Relaxed structures from a DFT study of gaseous Ru(chd); name: (1,3-cyclohexadiene)ruthenium

They can include metastable forms and fragments. An ion may have rearranged or come apart. Learned potentials proposed many of the starting structures.

The neutral form of Ru(chd) (6 C, 8 H and 1 Ru atoms, singlet), relaxed in ωB97X-D3(BJ):
15
pbc="F F F"
Ru -1.518 -1.047 0.583
C 0.741 -0.293 -1.179
C -0.085 1 -1.009
C -0.958 0.906 0.238
C -0.402 0.406 1.475
C 0.366 -0.796 1.317
C 0.431 -1.267 -0.048
H 1.824 -0.074 -1.209
H 0.5 -0.779 -2.138
H 0.57 1.888 -0.95
H -0.737 1.157 -1.884
H -1.7 1.71 0.34
H -0.632 0.813 2.465
H 0.75 -1.348 2.181
H 0.848 -2.275 -0.184

The cation of Ru(chd) (6 C, 8 H and 1 Ru atoms, charge +1, doublet), relaxed in ωB97X-D3(BJ):
15
pbc="F F F"
Ru -1.508 -1.027 0.465
C 0.729 -0.299 -1.18
C -0.099 0.993 -1.008
C -0.908 0.972 0.278
C -0.382 0.415 1.477
C 0.385 -0.785 1.317
C 0.518 -1.256 -0.019
H 1.808 -0.084 -1.252
H 0.464 -0.812 -2.117
H 0.543 1.889 -0.991
H -0.785 1.135 -1.858
H -1.669 1.754 0.385
H -0.686 0.758 2.47
H 0.681 -1.382 2.185
H 0.909 -2.272 -0.151

The anion of Ru(chd) (6 C, 8 H and 1 Ru atoms, charge -1, doublet), relaxed in ωB97X-D3(BJ):
15
pbc="F F F"
Ru -1.53 -1.057 0.581
C 0.745 -0.288 -1.177
C -0.084 1.003 -1.006
C -0.961 0.893 0.237
C -0.397 0.405 1.479
C 0.371 -0.795 1.319
C 0.42 -1.264 -0.051
H 1.831 -0.064 -1.207
H 0.5 -0.772 -2.139
H 0.574 1.895 -0.95
H -0.739 1.154 -1.882
H -1.708 1.696 0.337
H -0.621 0.817 2.47
H 0.763 -1.347 2.182
H 0.835 -2.274 -0.193
